Relaxed structures from a DFT study of a vacancy of Al paired with O in place of N at the 180° domain wall on (11-20) in wurtzite AlN

They can include metastable forms and reference structures, such as a clean host or a free molecule. Learned potentials proposed many of the starting structures, and made any amorphous part.

The defect with the wall at one place (Al119N119O, charge -2), relaxed in r2SCAN+rVV10:
239
Lattice="9.9454 0 0 0 10.7515 0 -0.0003 2.6871 23.3518" pbc="T T T"
N 2.804 2.971 0.824
Al 4.718 2.983 0.821
N 7.771 2.972 0.82
Al 9.686 2.984 0.826
N 0.316 4.747 0.823
Al 2.23 4.734 0.82
N 5.288 4.748 0.819
Al 7.202 4.736 0.818
N 2.803 8.347 0.82
N 7.773 8.348 0.818
Al 4.717 8.36 0.818
Al 9.688 8.361 0.819
N 0.316 10.123 0.821
Al 2.23 10.111 0.819
N 5.289 10.123 0.819
Al 7.203 10.113 0.816
N 2.812 0.279 2.349
Al 4.703 0.278 2.342
N 7.784 0.28 2.348
Al 9.675 0.278 2.342
Al 2.216 2.065 2.345
Al 7.189 2.066 2.344
N 2.812 5.656 2.349
Al 4.703 5.654 2.342
N 7.784 5.656 2.349
Al 9.675 5.654 2.342
N 0.325 7.44 2.349
Al 2.216 7.441 2.342
N 5.298 7.44 2.349
Al 7.189 7.442 2.342
N 0.325 2.064 2.354
N 5.298 2.063 2.352
N 2.807 2.962 3.899
Al 4.705 2.964 3.901
N 7.78 2.963 3.899
Al 9.677 2.965 3.902
N 0.32 4.757 3.893
Al 2.218 4.754 3.897
N 5.294 4.756 3.896
Al 7.191 4.755 3.9
N 2.807 8.338 3.896
Al 4.705 8.34 3.899
N 7.779 8.339 3.896
Al 9.677 8.341 3.898
N 0.32 10.133 3.896
Al 2.218 10.13 3.898
N 5.293 10.132 3.897
Al 7.191 10.131 3.899
N 0.325 2.063 5.446
N 5.299 2.063 5.447
N 2.814 5.656 5.44
N 7.784 5.656 5.447
N 0.325 7.44 5.441
N 5.298 7.44 5.444
N 2.812 11.03 5.444
N 7.784 11.032 5.446
Al 2.216 2.064 5.456
Al 7.19 2.067 5.459
Al 4.705 5.653 5.455
Al 9.675 5.654 5.45
Al 2.217 7.441 5.454
Al 7.189 7.442 5.456
Al 4.703 11.029 5.456
Al 9.675 11.03 5.455
N 2.804 2.969 6.975
Al 4.718 2.982 6.983
N 7.774 2.972 6.98
Al 9.69 2.984 6.982
N 0.321 4.744 6.958
Al 2.233 4.733 6.971
N 5.289 4.746 6.973
Al 7.204 4.737 6.985
N 2.804 8.347 6.971
N 7.772 8.348 6.975
Al 4.718 8.359 6.98
Al 9.687 8.36 6.975
N 0.317 10.123 6.97
Al 2.23 10.11 6.977
N 5.289 10.123 6.976
Al 7.203 10.113 6.982
Al 2.901 2.046 8.624
Al 7.881 2.049 8.632
N 4.818 2.057 8.607
N 9.794 2.057 8.602
Al 0.419 5.67 8.605
N 2.337 5.657 8.59
Al 5.388 5.668 8.623
N 7.299 5.659 8.611
Al 2.903 7.419 8.617
N 4.818 7.433 8.602
Al 7.877 7.42 8.623
N 9.792 7.433 8.591
Al 0.417 11.045 8.62
N 2.334 11.032 8.602
Al 5.39 11.046 8.625
N 7.304 11.036 8.608
N 2.315 2.964 10.136
N 7.29 2.966 10.147
N 4.799 4.747 10.127
Al 2.907 4.751 10.137
N 9.776 4.754 10.088
Al 0.425 8.329 10.14
N 2.317 8.337 10.127
Al 5.397 8.332 10.148
N 7.286 8.34 10.135
Al 2.914 10.119 10.139
N 4.804 10.119 10.133
Al 7.887 10.124 10.149
N 9.776 10.113 10.12
Al 0.417 2.971 10.155
Al 5.4 2.964 10.151
Al 7.896 4.755 10.162
N 9.778 2.025 11.664
Al 2.901 2.054 11.698
N 4.801 2.053 11.682
Al 7.892 2.065 11.717
Al 0.397 5.633 11.715
Al 5.392 5.642 11.704
N 2.304 5.651 11.661
N 7.275 5.653 11.702
Al 2.894 7.432 11.7
N 4.792 7.437 11.686
Al 7.882 7.431 11.703
N 9.77 7.442 11.667
Al 0.422 11.013 11.687
N 2.323 11.013 11.676
Al 5.393 11.02 11.701
N 7.287 11.016 11.693
N 9.737 4.645 13.073
N 2.302 2.923 13.238
Al 0.393 2.968 13.248
Al 5.389 2.955 13.249
Al 2.816 4.726 13.217
N 4.785 4.708 13.182
Al 7.951 4.741 13.248
N 2.302 8.343 13.221
N 7.272 8.31 13.241
Al 2.896 10.12 13.242
N 4.796 10.127 13.238
N 9.775 10.14 13.214
N 7.273 2.955 13.261
Al 0.393 8.312 13.266
Al 5.388 8.328 13.252
Al 7.887 10.102 13.251
Al 7.88 2.049 14.799
N 9.767 2.033 14.798
Al 2.886 2.053 14.798
N 4.787 2.053 14.798
N 2.769 5.638 14.798
Al 4.753 5.639 14.799
O 7.413 5.636 14.799
Al 7.95 7.429 14.798
Al 2.816 7.464 14.798
N 4.784 7.503 14.798
N 9.737 7.611 14.798
Al 0.403 10.998 14.798
N 2.31 11.005 14.798
Al 5.385 11.015 14.799
N 7.282 11.002 14.798
Al 0.392 2.968 16.348
Al 5.388 2.955 16.347
N 7.272 2.954 16.336
Al 7.951 4.741 16.349
Al 0.393 8.312 16.33
Al 5.388 8.328 16.344
Al 7.887 10.101 16.345
N 2.301 2.923 16.359
Al 2.816 4.726 16.378
N 4.784 4.709 16.416
N 2.301 8.343 16.375
N 7.272 8.31 16.356
Al 2.895 10.119 16.353
N 4.796 10.127 16.359
N 9.775 10.14 16.382
N 9.736 4.645 16.525
Al 7.89 2.065 17.882
Al 0.396 5.632 17.884
Al 5.39 5.641 17.896
N 2.303 5.651 17.935
N 7.273 5.653 17.894
Al 2.892 7.432 17.899
N 4.79 7.435 17.91
Al 7.88 7.432 17.896
N 9.768 7.441 17.929
Al 0.42 11.012 17.912
N 2.321 11.014 17.919
Al 5.391 11.018 17.898
N 7.285 11.016 17.903
Al 2.899 12.807 17.901
N 4.8 12.804 17.914
N 9.776 12.776 17.933
Al 0.412 2.97 19.436
Al 5.395 2.962 19.441
Al 7.893 4.755 19.429
Al 5.392 8.329 19.443
Al 7.882 10.125 19.443
N 2.317 2.959 19.463
N 7.292 2.961 19.452
Al 2.902 4.753 19.455
N 4.802 4.751 19.473
N 9.78 4.759 19.51
Al 0.42 8.327 19.452
N 2.319 8.332 19.472
N 7.287 8.334 19.464
Al 2.909 10.12 19.452
N 4.806 10.123 19.466
N 9.778 10.117 19.479
Al 5.402 5.649 21.005
Al 0.429 5.652 21.022
N 2.321 5.654 21.026
N 7.29 5.652 21.008
Al 2.914 7.436 21.009
N 4.805 7.435 21.014
Al 7.887 7.437 21.003
N 9.777 7.438 21.026
Al 0.427 11.028 21.006
N 2.319 11.028 21.014
Al 5.402 11.026 21.002
N 7.292 11.03 21.009
Al 2.912 12.815 21.002
N 4.805 12.812 21.01
Al 7.89 12.818 20.995
N 9.779 12.812 21.015
Al 0.417 2.982 22.527
N 2.334 2.968 22.543
Al 5.391 2.981 22.524
N 7.306 2.97 22.538
Al 2.906 4.732 22.533
N 4.821 4.745 22.547
Al 7.879 4.735 22.524
N 2.334 8.347 22.547
N 7.304 8.347 22.542
Al 0.417 8.36 22.532
Al 5.39 8.358 22.526
Al 2.904 10.11 22.529
N 4.82 10.122 22.542
Al 7.877 10.111 22.525
N 9.792 10.123 22.547
N 9.793 4.745 22.56

The defect with the wall at one place (Al119N119O, charge -2), relaxed in r2SCAN+rVV10:
239
Lattice="9.9454 0 0 0 10.7515 0 -0.0003 2.6871 23.3518" pbc="T T T"
N 2.796 2.972 0.815
Al 4.71 2.982 0.834
N 7.768 2.969 0.813
Al 9.685 2.982 0.829
N 0.306 4.746 0.81
Al 2.22 4.737 0.838
N 5.284 4.745 0.818
Al 7.201 4.736 0.837
N 2.801 8.345 0.817
N 7.765 8.345 0.809
Al 4.712 8.354 0.837
Al 9.683 8.359 0.816
N 0.308 10.122 0.799
Al 2.224 10.106 0.832
N 5.284 10.12 0.813
Al 7.198 10.107 0.828
N 2.813 0.276 2.341
N 7.786 0.275 2.339
N 0.325 2.05 2.329
N 5.297 2.057 2.345
N 0.321 7.443 2.301
N 5.306 7.432 2.345
Al 2.214 2.06 2.357
Al 7.187 2.058 2.351
N 2.81 5.652 2.352
Al 4.7 5.651 2.361
N 7.788 5.652 2.351
Al 9.685 5.66 2.366
Al 2.204 7.443 2.371
Al 7.197 7.439 2.36
Al 4.7 11.021 2.357
Al 9.68 11.017 2.351
N 7.777 2.949 3.894
Al 9.68 2.949 3.897
N 2.815 2.954 3.898
Al 4.708 2.957 3.914
N 0.318 4.714 3.876
N 5.305 4.746 3.896
Al 7.204 4.748 3.916
Al 2.209 4.753 3.925
N 2.833 8.338 3.895
Al 4.713 8.33 3.918
N 7.785 8.338 3.903
Al 9.704 8.32 3.934
N 0.33 10.129 3.877
Al 2.224 10.116 3.916
N 5.308 10.125 3.892
Al 7.202 10.121 3.905
N 0.367 7.335 5.285
N 0.321 2.071 5.421
N 5.328 7.428 5.446
N 2.835 11.014 5.443
N 7.788 11.003 5.446
Al 2.213 2.039 5.457
Al 7.208 2.045 5.456
N 5.309 2.057 5.451
N 2.835 5.633 5.458
Al 4.715 5.647 5.46
N 7.788 5.638 5.463
Al 9.708 5.665 5.46
Al 2.158 7.44 5.473
Al 7.237 7.43 5.455
Al 4.715 11.011 5.461
Al 9.708 10.992 5.48
N 2.815 2.941 7.004
Al 4.71 2.95 7.005
N 7.794 2.939 7.004
Al 9.703 2.935 7.005
N 0.333 4.722 7.004
Al 2.226 4.745 7.005
N 5.313 4.736 7.005
Al 7.21 4.732 7.005
N 2.838 8.326 7.005
Al 4.719 8.328 7.005
O 7.544 8.325 7.004
Al 2.159 10.097 7.005
N 5.328 10.125 7.004
Al 7.237 10.117 7.005
N 0.366 10.291 7.004
Al 4.716 5.647 8.549
N 7.789 5.638 8.546
Al 9.709 5.665 8.549
Al 2.159 7.44 8.536
Al 4.715 11.011 8.547
Al 9.708 10.992 8.529
Al 2.213 2.039 8.551
Al 7.208 2.044 8.552
N 0.322 2.071 8.588
N 5.31 2.057 8.559
N 2.835 5.633 8.552
N 5.328 7.428 8.564
Al 7.237 7.429 8.554
N 2.836 11.013 8.566
N 7.788 11.002 8.563
N 0.368 7.335 8.725
Al 9.682 2.948 10.114
N 2.816 2.955 10.111
Al 4.709 2.956 10.097
N 7.779 2.95 10.114
N 0.319 4.713 10.133
N 5.307 4.745 10.113
Al 7.205 4.749 10.095
Al 2.21 4.753 10.087
N 2.835 8.338 10.114
Al 4.715 8.329 10.094
N 7.786 8.339 10.105
Al 9.705 8.319 10.077
N 0.332 10.127 10.131
Al 2.226 10.116 10.095
N 5.31 10.124 10.116
Al 7.204 10.122 10.106
Al 2.219 2.061 11.647
Al 4.704 5.649 11.643
Al 9.69 5.659 11.638
Al 2.207 7.444 11.634
Al 7.202 7.441 11.645
Al 4.704 11.019 11.647
N 0.322 2.054 11.682
N 5.295 2.061 11.667
Al 7.192 2.059 11.652
N 2.807 5.647 11.66
N 7.785 5.647 11.661
N 0.316 7.449 11.71
N 5.304 7.437 11.668
N 2.811 11.022 11.67
N 7.783 11.022 11.672
Al 9.685 11.015 11.653
N 2.809 2.966 13.214
Al 4.699 2.963 13.205
N 7.781 2.965 13.215
Al 9.674 2.965 13.209
N 0.322 4.749 13.219
N 5.296 4.748 13.213
Al 2.211 4.753 13.201
Al 7.189 4.753 13.202
N 2.811 8.338 13.215
Al 4.699 8.335 13.203
N 7.779 8.342 13.219
Al 9.672 8.341 13.223
N 0.324 10.126 13.23
Al 2.214 10.123 13.207
N 5.296 10.123 13.217
Al 7.186 10.126 13.211
Al 2.223 2.046 14.73
Al 7.197 2.047 14.731
N 5.282 2.058 14.746
N 2.795 5.657 14.744
Al 4.71 5.669 14.728
N 7.767 5.657 14.745
Al 9.684 5.671 14.73
Al 2.222 7.422 14.729
N 5.281 7.433 14.747
Al 7.195 7.421 14.731
N 2.796 11.034 14.748
Al 4.71 11.045 14.73
N 7.767 11.034 14.75
Al 9.684 11.048 14.736
N 0.308 2.06 14.752
N 0.306 7.434 14.763
Al 0.413 2.984 16.376
N 2.328 2.971 16.376
Al 5.384 2.982 16.374
N 7.299 2.97 16.376
Al 2.898 4.736 16.373
N 4.813 4.747 16.375
Al 7.871 4.735 16.374
N 9.785 4.747 16.377
N 2.329 8.347 16.378
N 7.298 8.345 16.377
Al 0.414 8.359 16.382
Al 5.383 8.357 16.375
Al 2.899 10.111 16.375
N 4.814 10.122 16.376
Al 7.87 10.109 16.377
N 9.785 10.123 16.38
Al 2.912 2.065 17.9
N 4.803 2.063 17.906
Al 7.885 2.065 17.899
N 9.776 2.064 17.907
Al 0.425 5.653 17.9
N 2.317 5.654 17.906
Al 5.398 5.652 17.899
N 7.289 5.654 17.906
Al 2.912 7.441 17.901
N 4.803 7.438 17.908
Al 7.885 7.441 17.901
N 9.776 7.439 17.911
Al 0.426 11.029 17.9
N 2.317 11.03 17.907
Al 5.398 11.027 17.9
N 7.289 11.03 17.907
Al 0.424 2.965 19.456
N 2.322 2.962 19.455
Al 5.396 2.963 19.457
N 7.294 2.962 19.454
Al 2.91 4.754 19.458
N 4.808 4.756 19.455
Al 7.883 4.754 19.457
N 9.781 4.757 19.454
Al 0.423 8.34 19.46
N 2.322 8.337 19.457
Al 5.396 8.339 19.459
N 7.294 8.337 19.457
Al 2.91 10.13 19.459
N 4.807 10.131 19.456
Al 7.883 10.13 19.457
N 9.781 10.132 19.453
Al 0.425 5.654 21.014
N 2.317 5.654 21.005
Al 5.398 5.652 21.016
N 7.289 5.654 21.004
Al 2.911 7.442 21.018
N 4.803 7.438 21.006
Al 7.885 7.44 21.016
N 9.776 7.439 21.005
Al 0.425 11.029 21.011
N 2.317 11.03 21.005
Al 5.397 11.027 21.016
N 7.287 11.03 21.002
Al 2.912 12.816 21.015
N 4.803 12.814 21.004
Al 7.884 12.816 21.014
N 9.776 12.815 21
Al 0.414 2.984 22.535
N 2.328 2.971 22.534
Al 5.383 2.981 22.541
N 7.298 2.97 22.533
Al 2.898 4.735 22.541
N 4.813 4.746 22.536
Al 7.871 4.734 22.538
N 9.784 4.747 22.53
N 2.326 8.347 22.538
N 7.298 8.344 22.537
Al 0.41 8.36 22.542
Al 5.384 8.356 22.544
Al 2.898 10.111 22.544
N 4.814 10.12 22.536
Al 7.867 10.109 22.537
N 9.778 10.121 22.52

The defect with the wall at one place (Al119N119O, charge -2), relaxed in r2SCAN+rVV10:
239
Lattice="9.9454 0 0 0 10.7515 0 -0.0003 2.6871 23.3518" pbc="T T T"
N 2.798 2.972 0.813
Al 4.713 2.984 0.822
N 7.769 2.972 0.814
Al 9.684 2.985 0.821
N 0.311 4.748 0.814
Al 2.226 4.735 0.822
N 5.284 4.748 0.815
Al 7.199 4.736 0.823
N 2.798 8.347 0.817
N 7.769 8.347 0.817
Al 4.713 8.359 0.825
Al 9.684 8.36 0.826
N 0.311 10.123 0.811
Al 2.226 10.11 0.821
N 5.284 10.123 0.814
Al 7.198 10.111 0.823
N 2.809 0.28 2.341
Al 4.7 0.277 2.346
N 7.78 0.28 2.345
Al 9.671 0.278 2.34
N 0.322 2.064 2.34
Al 2.213 2.065 2.344
N 5.295 2.063 2.345
Al 7.185 2.066 2.346
N 2.809 5.655 2.344
Al 4.7 5.653 2.347
N 7.781 5.656 2.346
Al 9.672 5.654 2.346
N 0.322 7.439 2.346
Al 2.213 7.441 2.348
N 5.295 7.439 2.348
Al 7.186 7.442 2.351
N 2.805 2.963 3.889
Al 4.702 2.964 3.904
N 7.776 2.963 3.892
Al 9.674 2.966 3.899
N 0.317 4.758 3.889
Al 2.215 4.754 3.901
N 5.292 4.756 3.894
Al 7.189 4.756 3.906
N 2.805 8.336 3.894
Al 4.703 8.338 3.907
N 7.777 8.338 3.898
Al 9.676 8.34 3.908
N 0.318 10.131 3.877
Al 2.215 10.129 3.898
N 5.293 10.13 3.89
Al 7.189 10.13 3.907
N 0.323 2.061 5.428
N 5.297 2.062 5.441
N 2.812 5.654 5.438
N 7.782 5.655 5.447
N 0.321 7.438 5.444
N 5.299 7.438 5.446
N 2.817 11.03 5.429
N 7.781 11.031 5.446
Al 9.674 11.027 5.445
Al 2.213 2.06 5.452
Al 7.187 2.064 5.46
Al 4.702 5.652 5.461
Al 9.674 5.654 5.46
Al 2.211 7.44 5.461
Al 7.191 7.445 5.471
Al 4.705 11.026 5.457
N 0.327 10.123 6.928
N 2.802 2.963 6.964
Al 4.712 2.974 6.986
N 7.77 2.97 6.971
Al 9.688 2.971 6.976
N 0.323 4.73 6.956
Al 2.232 4.723 6.972
N 5.286 4.739 6.973
Al 7.201 4.732 6.988
N 2.803 8.346 6.972
Al 4.716 8.36 6.988
N 7.772 8.35 6.987
Al 9.692 8.367 7
Al 2.219 10.112 6.967
N 5.291 10.121 6.967
Al 7.206 10.116 7.002
Al 2.885 2.037 8.621
Al 7.883 2.036 8.626
N 4.8 2.054 8.609
N 9.789 2.053 8.585
Al 0.42 5.65 8.608
N 2.34 5.642 8.592
Al 5.385 5.663 8.624
N 7.295 5.651 8.615
Al 2.895 7.409 8.617
N 4.812 7.42 8.601
Al 7.89 7.418 8.639
N 9.794 7.386 8.582
Al 0.4 11.024 8.634
N 2.324 11.032 8.58
Al 5.38 11.042 8.628
N 7.273 11.044 8.629
N 9.73 10.009 9.954
N 7.276 2.94 10.138
N 2.301 2.97 10.12
Al 5.398 2.954 10.146
Al 2.905 4.74 10.136
N 4.798 4.747 10.138
Al 7.895 4.724 10.145
N 9.776 4.757 10.113
Al 0.401 8.341 10.138
N 2.302 8.301 10.136
Al 5.397 8.33 10.142
Al 2.834 10.096 10.11
N 4.785 10.078 10.08
Al 7.953 10.113 10.135
Al 0.401 2.936 10.162
N 7.274 8.332 10.158
Al 2.82 2.087 11.696
N 4.788 2.127 11.694
Al 7.954 2.051 11.696
N 9.741 2.233 11.694
Al 0.407 5.621 11.696
N 2.314 5.628 11.693
Al 5.388 5.639 11.697
N 7.286 5.625 11.695
Al 2.89 7.427 11.696
N 4.791 7.428 11.694
Al 7.883 7.424 11.696
N 9.771 7.408 11.693
N 2.772 11.012 11.692
Al 4.756 11.015 11.697
O 7.417 11.011 11.692
Al 0.394 2.935 13.226
Al 5.39 2.951 13.241
Al 2.897 4.743 13.249
Al 7.889 4.725 13.241
Al 0.393 8.343 13.242
Al 5.39 8.329 13.243
N 7.274 8.329 13.231
Al 7.952 10.116 13.242
N 7.274 2.933 13.252
N 2.303 2.966 13.271
N 4.798 4.75 13.256
N 9.776 4.763 13.278
N 2.302 8.298 13.254
Al 2.816 10.101 13.273
N 4.785 10.083 13.312
N 9.737 10.021 13.418
Al 2.892 2.055 14.794
N 4.791 2.059 14.806
Al 7.881 2.055 14.791
N 9.768 2.065 14.825
Al 0.42 5.636 14.807
N 2.321 5.638 14.815
Al 5.392 5.642 14.794
N 7.285 5.64 14.799
Al 2.9 7.43 14.796
N 4.8 7.427 14.81
Al 7.89 7.44 14.778
N 9.776 7.4 14.828
Al 0.396 11.008 14.778
N 2.303 11.026 14.83
Al 5.39 11.016 14.791
N 7.274 11.028 14.79
Al 0.418 2.95 16.349
Al 5.391 2.953 16.341
Al 2.908 4.745 16.349
Al 7.881 4.749 16.34
Al 0.411 8.345 16.333
Al 5.393 8.337 16.339
N 7.291 8.336 16.347
Al 7.891 10.131 16.326
N 2.318 2.957 16.367
N 7.286 2.958 16.359
N 4.805 4.746 16.361
N 9.777 4.74 16.374
N 2.316 8.335 16.358
Al 2.9 10.129 16.351
N 4.8 10.125 16.368
N 9.778 10.133 16.404
Al 2.909 2.063 17.902
N 4.806 2.063 17.912
Al 7.882 2.063 17.896
N 9.778 2.065 17.923
Al 0.421 5.649 17.899
N 2.321 5.648 17.912
Al 5.396 5.647 17.895
N 7.293 5.65 17.906
Al 2.906 7.442 17.895
N 4.806 7.439 17.908
Al 7.884 7.444 17.888
N 9.78 7.44 17.913
Al 0.423 11.025 17.914
N 2.323 11.026 17.923
Al 5.396 11.021 17.898
N 7.29 11.023 17.905
Al 5.398 2.961 19.448
Al 2.911 4.753 19.45
Al 7.884 4.754 19.446
Al 0.423 8.339 19.448
Al 5.398 8.337 19.446
Al 7.885 10.13 19.445
Al 0.424 2.964 19.453
N 2.323 2.962 19.465
N 7.295 2.962 19.461
N 4.809 4.754 19.461
N 9.781 4.756 19.465
N 2.323 8.336 19.462
N 7.295 8.336 19.456
Al 2.912 10.128 19.454
N 4.81 10.128 19.465
N 9.781 10.13 19.478
Al 0.428 5.654 21.008
N 2.319 5.654 21.009
Al 5.401 5.652 21.006
N 7.292 5.654 21.007
Al 2.915 7.44 21.007
N 4.806 7.438 21.008
Al 7.888 7.441 21.004
N 9.778 7.439 21.01
Al 0.428 11.029 21.015
N 2.32 11.03 21.014
Al 5.402 11.027 21.009
N 7.292 11.029 21.008
Al 2.915 12.815 21.009
N 4.806 12.813 21.009
Al 7.888 12.815 21.007
N 9.778 12.815 21.012
Al 0.415 2.984 22.53
N 2.331 2.971 22.539
Al 5.388 2.982 22.53
N 7.303 2.97 22.539
Al 2.902 4.734 22.53
N 4.817 4.747 22.538
Al 7.874 4.734 22.529
N 9.789 4.748 22.538
N 2.33 8.346 22.538
N 7.303 8.346 22.537
Al 0.415 8.359 22.531
Al 5.388 8.358 22.53
Al 2.902 10.109 22.534
N 4.817 10.122 22.541
Al 7.874 10.11 22.532
N 9.789 10.122 22.544

The defect with the wall at one place (Al119N119O, charge -2), relaxed in r2SCAN+rVV10:
239
Lattice="9.9454 0 0 0 10.7515 0 -0.0003 2.6871 23.3518" pbc="T T T"
N 2.795 2.972 0.812
Al 4.709 2.984 0.821
N 7.765 2.971 0.813
Al 9.68 2.985 0.82
N 0.307 4.748 0.814
Al 2.222 4.735 0.822
N 5.28 4.748 0.814
Al 7.195 4.736 0.822
N 2.795 8.346 0.816
N 7.765 8.347 0.816
Al 4.71 8.359 0.824
Al 9.68 8.36 0.825
N 0.307 10.123 0.81
Al 2.222 10.11 0.82
N 5.28 10.123 0.813
Al 7.194 10.111 0.822
N 2.804 0.28 2.339
Al 4.694 0.277 2.343
N 7.775 0.28 2.343
Al 9.666 0.279 2.338
N 0.317 2.065 2.339
Al 2.207 2.065 2.342
N 5.29 2.064 2.343
Al 7.18 2.066 2.345
N 2.804 5.655 2.343
Al 4.695 5.654 2.345
N 7.776 5.656 2.345
Al 9.667 5.655 2.344
N 0.317 7.44 2.345
Al 2.208 7.441 2.346
N 5.29 7.439 2.347
Al 7.181 7.442 2.349
N 2.799 2.964 3.887
Al 4.696 2.964 3.903
N 7.77 2.965 3.89
Al 9.668 2.966 3.898
N 0.312 4.757 3.887
Al 2.21 4.755 3.902
N 5.285 4.756 3.892
Al 7.183 4.757 3.906
N 2.8 8.338 3.892
Al 4.698 8.339 3.908
N 7.772 8.339 3.896
Al 9.67 8.341 3.907
N 0.312 10.131 3.876
Al 2.209 10.13 3.897
N 5.286 10.13 3.887
Al 7.183 10.131 3.906
N 0.31 2.067 5.428
Al 2.208 2.064 5.447
N 5.285 2.067 5.44
N 2.8 5.651 5.44
N 7.772 5.652 5.445
N 0.312 7.444 5.443
N 5.289 7.442 5.447
N 2.804 11.027 5.428
Al 4.7 11.025 5.449
N 7.768 11.027 5.444
Al 9.666 11.028 5.436
Al 7.181 2.066 5.454
Al 4.698 5.652 5.455
Al 9.671 5.654 5.451
Al 2.208 7.442 5.455
Al 7.188 7.447 5.464
N 0.322 10.129 6.944
N 2.803 2.965 6.98
Al 4.691 2.962 7.01
N 7.77 2.967 6.991
Al 9.663 2.958 7.003
N 0.317 4.741 6.976
Al 2.207 4.746 7.005
N 5.292 4.748 6.989
Al 7.181 4.751 7.013
N 2.81 8.338 6.992
Al 4.701 8.34 7.02
N 7.781 8.344 7.005
Al 9.675 8.35 7.029
Al 2.201 10.125 6.99
N 5.291 10.125 6.982
Al 7.185 10.134 7.03
Al 2.207 2.045 8.522
Al 7.187 2.038 8.536
N 0.307 2.061 8.501
N 5.267 2.057 8.522
N 2.811 5.645 8.514
Al 4.721 5.668 8.534
N 7.764 5.65 8.532
Al 9.684 5.659 8.519
N 0.328 7.396 8.502
Al 2.221 7.402 8.526
N 5.297 7.428 8.529
N 2.782 11.037 8.494
Al 4.699 11.036 8.528
N 7.756 11.045 8.539
Al 9.703 11.031 8.525
Al 7.212 7.426 8.553
N 9.824 10.029 10.001
N 2.323 2.972 10.136
N 9.8 4.752 10.131
Al 2.761 10.097 10.132
N 4.804 10.09 10.1
N 7.284 2.943 10.165
Al 0.394 2.952 10.185
Al 5.382 2.973 10.178
Al 2.896 4.725 10.164
N 4.815 4.745 10.157
Al 7.893 4.701 10.177
Al 0.412 8.348 10.173
N 2.334 8.298 10.153
Al 5.392 8.367 10.178
N 7.298 8.352 10.187
Al 8.004 10.093 10.183
Al 7.962 2.045 11.69
Al 2.824 2.086 11.696
N 4.783 2.121 11.701
N 9.746 2.22 11.698
Al 0.42 5.622 11.694
N 2.319 5.632 11.697
Al 5.4 5.642 11.692
N 7.291 5.629 11.695
Al 2.908 7.425 11.692
N 4.801 7.427 11.698
Al 7.894 7.422 11.693
N 9.775 7.402 11.696
N 2.761 11.015 11.704
Al 4.75 11.012 11.695
O 7.436 11.007 11.699
Al 0.399 2.933 13.228
Al 5.395 2.95 13.243
Al 7.894 4.722 13.243
Al 0.401 8.337 13.249
Al 5.397 8.33 13.248
N 7.281 8.325 13.235
N 7.279 2.93 13.251
N 2.307 2.967 13.274
Al 2.904 4.742 13.252
N 4.805 4.751 13.254
N 9.782 4.761 13.277
N 2.309 8.294 13.255
Al 2.817 10.098 13.28
N 4.787 10.082 13.313
Al 7.956 10.111 13.254
N 9.741 10.013 13.425
Al 2.895 2.055 14.795
N 4.794 2.058 14.808
Al 7.883 2.053 14.791
N 9.771 2.063 14.826
Al 0.425 5.632 14.808
N 2.326 5.636 14.817
Al 5.396 5.641 14.794
N 7.29 5.637 14.8
Al 2.904 7.428 14.797
N 4.804 7.425 14.812
Al 7.894 7.437 14.78
N 9.781 7.395 14.831
Al 0.399 11.006 14.782
N 2.306 11.025 14.835
Al 5.392 11.015 14.792
N 7.276 11.026 14.793
Al 0.421 2.948 16.35
Al 5.393 2.951 16.342
Al 7.884 4.747 16.341
Al 0.413 8.343 16.335
Al 5.396 8.335 16.341
N 7.293 8.334 16.349
Al 7.893 10.129 16.329
N 2.32 2.956 16.368
N 7.288 2.957 16.36
Al 2.91 4.743 16.351
N 4.808 4.744 16.362
N 9.779 4.738 16.375
N 2.318 8.334 16.36
Al 2.903 10.127 16.355
N 4.803 10.124 16.37
N 9.78 10.131 16.407
Al 2.91 2.062 17.903
N 4.807 2.062 17.913
Al 7.883 2.061 17.897
N 9.779 2.064 17.924
Al 0.422 5.648 17.899
N 2.322 5.647 17.912
Al 5.397 5.646 17.896
N 7.294 5.649 17.907
Al 2.908 7.44 17.896
N 4.808 7.437 17.909
Al 7.886 7.442 17.89
N 9.781 7.438 17.914
Al 0.424 11.024 17.916
N 2.324 11.024 17.925
Al 5.396 11.02 17.899
N 7.291 11.023 17.907
Al 5.398 2.96 19.448
Al 7.884 4.753 19.446
Al 0.423 8.338 19.448
Al 5.398 8.336 19.447
Al 7.885 10.128 19.446
Al 0.424 2.963 19.453
N 2.323 2.961 19.465
N 7.295 2.961 19.461
Al 2.911 4.752 19.45
N 4.809 4.753 19.461
N 9.781 4.754 19.465
N 2.323 8.335 19.462
N 7.295 8.335 19.457
Al 2.913 10.127 19.456
N 4.81 10.127 19.466
N 9.781 10.128 19.479
Al 0.427 5.653 21.008
N 2.318 5.654 21.009
Al 5.4 5.651 21.006
N 7.29 5.653 21.006
Al 2.913 7.439 21.007
N 4.804 7.437 21.008
Al 7.886 7.44 21.004
N 9.777 7.438 21.01
Al 0.427 11.028 21.015
N 2.318 11.029 21.014
Al 5.401 11.027 21.009
N 7.29 11.029 21.009
Al 2.914 12.814 21.009
N 4.804 12.813 21.009
Al 7.886 12.815 21.007
N 9.777 12.814 21.012
Al 0.413 2.984 22.53
N 2.328 2.97 22.538
Al 5.386 2.982 22.529
N 7.3 2.97 22.538
Al 2.9 4.734 22.53
N 4.815 4.746 22.538
Al 7.871 4.734 22.529
N 9.786 4.747 22.538
N 2.328 8.345 22.538
N 7.3 8.345 22.537
Al 0.412 8.359 22.53
Al 5.386 8.358 22.53
Al 2.9 10.108 22.534
N 4.815 10.122 22.541
Al 7.872 10.109 22.531
N 9.786 10.122 22.545
